Relaxed structures from a DFT study of GeCl4 adsorbed on bare Ir(111)

They can include metastable forms and reference structures, such as a clean host or a free molecule. Learned potentials proposed many of the starting structures, and made any amorphous part.

A slab (Cl4GeIr64), relaxed in r2SCAN+rVV10 with the first 32 atoms held:
69
Lattice="10.8437 0 0 -5.4218 9.3909 0 0 0 28" pbc="T T F"
Ir 0 1.565 5
Ir 2.711 1.565 5
Ir 5.422 1.565 5
Ir 8.133 1.565 5
Ir -1.355 3.913 5
Ir 1.355 3.913 5
Ir 4.066 3.913 5
Ir 6.777 3.913 5
Ir -2.711 6.261 5
Ir 0 6.261 5
Ir 2.711 6.261 5
Ir 5.422 6.261 5
Ir -4.066 8.608 5
Ir -1.355 8.608 5
Ir 1.355 8.608 5
Ir 4.066 8.608 5
Ir 1.355 0.783 7.213
Ir 4.066 0.783 7.213
Ir 6.777 0.783 7.213
Ir 9.488 0.783 7.213
Ir 0 3.13 7.213
Ir 2.711 3.13 7.213
Ir 5.422 3.13 7.213
Ir 8.133 3.13 7.213
Ir -1.355 5.478 7.213
Ir 1.355 5.478 7.213
Ir 4.066 5.478 7.213
Ir 6.777 5.478 7.213
Ir -2.711 7.826 7.213
Ir 0 7.826 7.213
Ir 2.711 7.826 7.213
Ir 5.422 7.826 7.213
Ir 2.7 0.006 9.439
Ir -1.34 2.335 9.4
Ir 1.361 2.337 9.406
Ir 4.065 2.337 9.391
Ir 6.792 2.34 9.383
Ir -2.695 4.686 9.384
Ir 0.009 4.689 9.382
Ir 2.714 4.711 9.416
Ir 5.433 4.69 9.374
Ir -4.06 7.046 9.395
Ir -1.355 7.042 9.382
Ir 1.362 7.04 9.386
Ir 4.073 7.044 9.386
Ir 0.022 9.373 9.416
Ir 2.721 9.385 9.385
Ir 5.416 9.379 9.445
Ir 1.35 3.938 11.549
Ir 4.092 3.911 11.546
Ir 5.448 6.215 11.541
Ir 2.756 1.582 11.617
Ir 5.44 1.573 11.553
Ir 8.12 1.596 11.552
Ir -1.357 3.919 11.558
Ir 6.779 3.907 11.56
Ir -2.696 6.238 11.554
Ir -0.026 6.24 11.555
Ir 2.719 6.207 11.585
Ir -4.046 8.556 11.623
Ir -1.335 8.585 11.56
Ir 1.315 8.626 11.589
Ir 4.072 8.602 11.563
Ir -0.014 1.583 11.652
Cl 2.716 7.809 13.487
Ge 0.53 1.262 13.906
Cl 2.721 1.89 14.13
Cl -4.306 8.435 14.111
Cl -0.352 1.718 15.806

A slab (Cl4GeIr64), relaxed in rev-vdW-DF2 with the first 32 atoms held:
69
Lattice="10.9141 0 0 -5.4571 9.4519 0 0 0 28.182" pbc="T T F"
Ir 0 1.575 5.033
Ir 2.729 1.575 5.033
Ir 5.457 1.575 5.033
Ir 8.186 1.575 5.033
Ir -1.364 3.938 5.033
Ir 1.364 3.938 5.033
Ir 4.092 3.938 5.033
Ir 6.821 3.938 5.033
Ir -2.729 6.302 5.033
Ir 0 6.302 5.033
Ir 2.729 6.302 5.033
Ir 5.457 6.302 5.033
Ir -4.092 8.664 5.033
Ir -1.364 8.664 5.033
Ir 1.364 8.664 5.033
Ir 4.092 8.664 5.033
Ir 1.364 0.788 7.26
Ir 4.092 0.788 7.26
Ir 6.821 0.788 7.26
Ir 9.55 0.788 7.26
Ir 0 3.15 7.26
Ir 2.729 3.15 7.26
Ir 5.457 3.15 7.26
Ir 8.186 3.15 7.26
Ir -1.364 5.514 7.26
Ir 1.364 5.514 7.26
Ir 4.092 5.514 7.26
Ir 6.821 5.514 7.26
Ir -2.729 7.877 7.26
Ir 0 7.877 7.26
Ir 2.729 7.877 7.26
Ir 5.457 7.877 7.26
Ir -1.361 2.365 9.443
Ir 4.095 2.362 9.449
Ir 6.826 2.359 9.446
Ir 5.461 4.725 9.447
Ir 4.093 7.083 9.446
Ir -5.452 9.45 9.441
Ir -2.719 9.449 9.446
Ir 1.366 2.376 9.469
Ir -2.722 4.742 9.471
Ir 0.002 4.725 9.465
Ir 2.714 4.717 9.469
Ir -4.077 7.081 9.469
Ir -1.359 7.087 9.466
Ir 1.366 7.086 9.468
Ir 0.016 9.44 9.468
Ir 2.72 9.441 9.469
Ir -0.011 1.56 11.629
Ir 2.74 1.562 11.63
Ir 5.454 1.595 11.635
Ir 8.19 1.585 11.627
Ir -1.376 3.898 11.622
Ir 4.117 3.934 11.631
Ir 6.812 3.923 11.629
Ir 2.769 6.304 11.62
Ir 5.443 6.298 11.632
Ir -4.101 8.685 11.631
Ir -1.391 8.693 11.62
Ir 4.117 8.663 11.632
Ir 1.376 3.927 11.713
Ir -2.736 6.294 11.712
Ir 0.004 6.302 11.671
Ir 1.371 8.673 11.71
Cl 1.283 4.049 14.104
Cl -2.589 6.312 14.106
Ge -0.006 6.304 14.109
Cl 1.27 8.556 14.103
Cl 0.006 6.301 16.294

A slab (Cl4GeIr64), relaxed in vdW-DF2 with the first 32 atoms held:
69
Lattice="11.2731 0 0 -5.6365 9.7628 0 0 0 29.1088" pbc="T T F"
Ir 0 1.627 5.198
Ir 2.818 1.627 5.198
Ir 5.637 1.627 5.198
Ir 8.455 1.627 5.198
Ir -1.409 4.068 5.198
Ir 1.409 4.068 5.198
Ir 4.227 4.068 5.198
Ir 7.045 4.068 5.198
Ir -2.818 6.509 5.198
Ir 0 6.509 5.198
Ir 2.818 6.509 5.198
Ir 5.637 6.509 5.198
Ir -4.227 8.949 5.198
Ir -1.409 8.949 5.198
Ir 1.409 8.949 5.198
Ir 4.227 8.949 5.198
Ir 1.409 0.814 7.499
Ir 4.227 0.814 7.499
Ir 7.045 0.814 7.499
Ir 9.864 0.814 7.499
Ir 0 3.254 7.499
Ir 2.818 3.254 7.499
Ir 5.637 3.254 7.499
Ir 8.455 3.254 7.499
Ir -1.409 5.695 7.499
Ir 1.409 5.695 7.499
Ir 4.227 5.695 7.499
Ir 7.045 5.695 7.499
Ir -2.818 8.136 7.499
Ir 0 8.136 7.499
Ir 2.818 8.136 7.499
Ir 5.637 8.136 7.499
Ir 0.001 0 9.742
Ir 2.824 -0.001 9.748
Ir -1.41 2.446 9.744
Ir 7.047 2.439 9.747
Ir 5.638 4.882 9.748
Ir 4.223 7.317 9.748
Ir 4.226 2.442 9.751
Ir 1.407 2.462 9.779
Ir -2.813 4.906 9.781
Ir 0.001 4.885 9.777
Ir 2.794 4.872 9.779
Ir -4.212 7.315 9.778
Ir -1.408 7.319 9.777
Ir 1.405 7.323 9.78
Ir 0.016 9.748 9.776
Ir 2.802 9.75 9.779
Ir -0.019 1.609 12.006
Ir 2.83 1.61 12.005
Ir 8.459 1.644 12.004
Ir 5.628 1.654 12.012
Ir -1.428 4.022 11.996
Ir 7.032 4.048 12.006
Ir 4.256 4.066 12.009
Ir 2.862 6.512 11.993
Ir 5.614 6.506 12.008
Ir 4.256 8.948 12.009
Ir -4.241 8.978 12.008
Ir -1.443 8.985 11.993
Ir 1.423 4.051 12.111
Ir -2.833 6.501 12.108
Ir 0.003 6.512 12.062
Ir 1.417 8.965 12.107
Cl 1.352 4.143 14.575
Cl -2.732 6.522 14.577
Cl 1.327 8.888 14.575
Ge -0.013 6.516 14.683
Cl 0.003 6.509 16.928

A slab (Cl4GeIr64), relaxed in rev-vdW-DF2 with the first 32 atoms held:
69
Lattice="10.9141 0 0 -5.4571 9.4519 0 0 0 28.182" pbc="T T F"
Ir 0 1.575 5.033
Ir 2.729 1.575 5.033
Ir 5.457 1.575 5.033
Ir 8.186 1.575 5.033
Ir -1.364 3.938 5.033
Ir 1.364 3.938 5.033
Ir 4.092 3.938 5.033
Ir 6.821 3.938 5.033
Ir -2.729 6.302 5.033
Ir 0 6.302 5.033
Ir 2.729 6.302 5.033
Ir 5.457 6.302 5.033
Ir -4.092 8.664 5.033
Ir -1.364 8.664 5.033
Ir 1.364 8.664 5.033
Ir 4.092 8.664 5.033
Ir 1.364 0.788 7.26
Ir 4.092 0.788 7.26
Ir 6.821 0.788 7.26
Ir 9.55 0.788 7.26
Ir 0 3.15 7.26
Ir 2.729 3.15 7.26
Ir 5.457 3.15 7.26
Ir 8.186 3.15 7.26
Ir -1.364 5.514 7.26
Ir 1.364 5.514 7.26
Ir 4.092 5.514 7.26
Ir 6.821 5.514 7.26
Ir -2.729 7.877 7.26
Ir 0 7.877 7.26
Ir 2.729 7.877 7.26
Ir 5.457 7.877 7.26
Ir 6.833 2.358 9.443
Ir -2.715 4.72 9.445
Ir 0.007 4.721 9.443
Ir 5.467 4.723 9.435
Ir -1.365 7.091 9.442
Ir 1.369 7.088 9.448
Ir 4.097 7.091 9.447
Ir 2.736 9.448 9.447
Ir 2.716 0.009 9.5
Ir -1.349 2.353 9.461
Ir 1.369 2.356 9.468
Ir 4.09 2.354 9.452
Ir 2.732 4.744 9.474
Ir -4.087 7.095 9.456
Ir 0.02 9.437 9.475
Ir 5.449 9.442 9.504
Ir 5.474 1.587 11.628
Ir 8.171 1.609 11.628
Ir -1.367 3.948 11.634
Ir 4.117 3.94 11.621
Ir 6.823 3.935 11.636
Ir 1.357 3.967 11.624
Ir -2.716 6.282 11.629
Ir -0.027 6.285 11.631
Ir 5.482 6.259 11.616
Ir -1.346 8.643 11.636
Ir 4.099 8.663 11.637
Ir -0.016 1.597 11.718
Ir 2.771 1.596 11.692
Ir 2.734 6.251 11.658
Ir -4.074 8.617 11.697
Ir 1.321 8.686 11.661
Cl 2.733 7.86 13.571
Ge 0.511 1.292 14.014
Cl 2.762 1.897 14.192
Cl -4.325 8.484 14.18
Cl -0.333 1.738 15.968

A slab (Cl4GeIr64), relaxed in vdW-DF2 with the first 32 atoms held:
69
Lattice="11.2731 0 0 -5.6365 9.7628 0 0 0 29.1088" pbc="T T F"
Ir 0 1.627 5.198
Ir 2.818 1.627 5.198
Ir 5.637 1.627 5.198
Ir 8.455 1.627 5.198
Ir -1.409 4.068 5.198
Ir 1.409 4.068 5.198
Ir 4.227 4.068 5.198
Ir 7.045 4.068 5.198
Ir -2.818 6.509 5.198
Ir 0 6.509 5.198
Ir 2.818 6.509 5.198
Ir 5.637 6.509 5.198
Ir -4.227 8.949 5.198
Ir -1.409 8.949 5.198
Ir 1.409 8.949 5.198
Ir 4.227 8.949 5.198
Ir 1.409 0.814 7.499
Ir 4.227 0.814 7.499
Ir 7.045 0.814 7.499
Ir 9.864 0.814 7.499
Ir 0 3.254 7.499
Ir 2.818 3.254 7.499
Ir 5.637 3.254 7.499
Ir 8.455 3.254 7.499
Ir -1.409 5.695 7.499
Ir 1.409 5.695 7.499
Ir 4.227 5.695 7.499
Ir 7.045 5.695 7.499
Ir -2.818 8.136 7.499
Ir 0 8.136 7.499
Ir 2.818 8.136 7.499
Ir 5.637 8.136 7.499
Ir 7.055 2.438 9.744
Ir -2.807 4.877 9.748
Ir 0.004 4.878 9.744
Ir 5.643 4.88 9.736
Ir -1.415 7.327 9.745
Ir 2.792 0.016 9.818
Ir -1.393 2.431 9.772
Ir 1.408 2.434 9.774
Ir 4.215 2.431 9.757
Ir 2.818 4.912 9.787
Ir -4.224 7.335 9.763
Ir 1.41 7.324 9.753
Ir 4.23 7.327 9.751
Ir 0.02 9.747 9.786
Ir 2.824 9.761 9.752
Ir 5.617 9.753 9.825
Ir 5.654 1.648 12.006
Ir 8.433 1.667 12.006
Ir -1.416 4.082 12.014
Ir 1.391 4.107 11.997
Ir 4.257 4.072 11.997
Ir 7.043 4.066 12.014
Ir 2.823 6.446 12.041
Ir -2.806 6.488 12.007
Ir -0.036 6.492 12.008
Ir 5.664 6.459 11.99
Ir -1.395 8.926 12.014
Ir 1.345 8.983 12.034
Ir 4.227 8.951 12.008
Ir -0.027 1.658 12.128
Ir 2.866 1.656 12.071
Ir -4.208 8.893 12.083
Cl 2.859 8.091 14.078
Ge 0.483 1.364 14.53
Cl 2.819 1.995 14.689
Cl -4.493 8.781 14.671
Cl -0.374 1.813 16.537
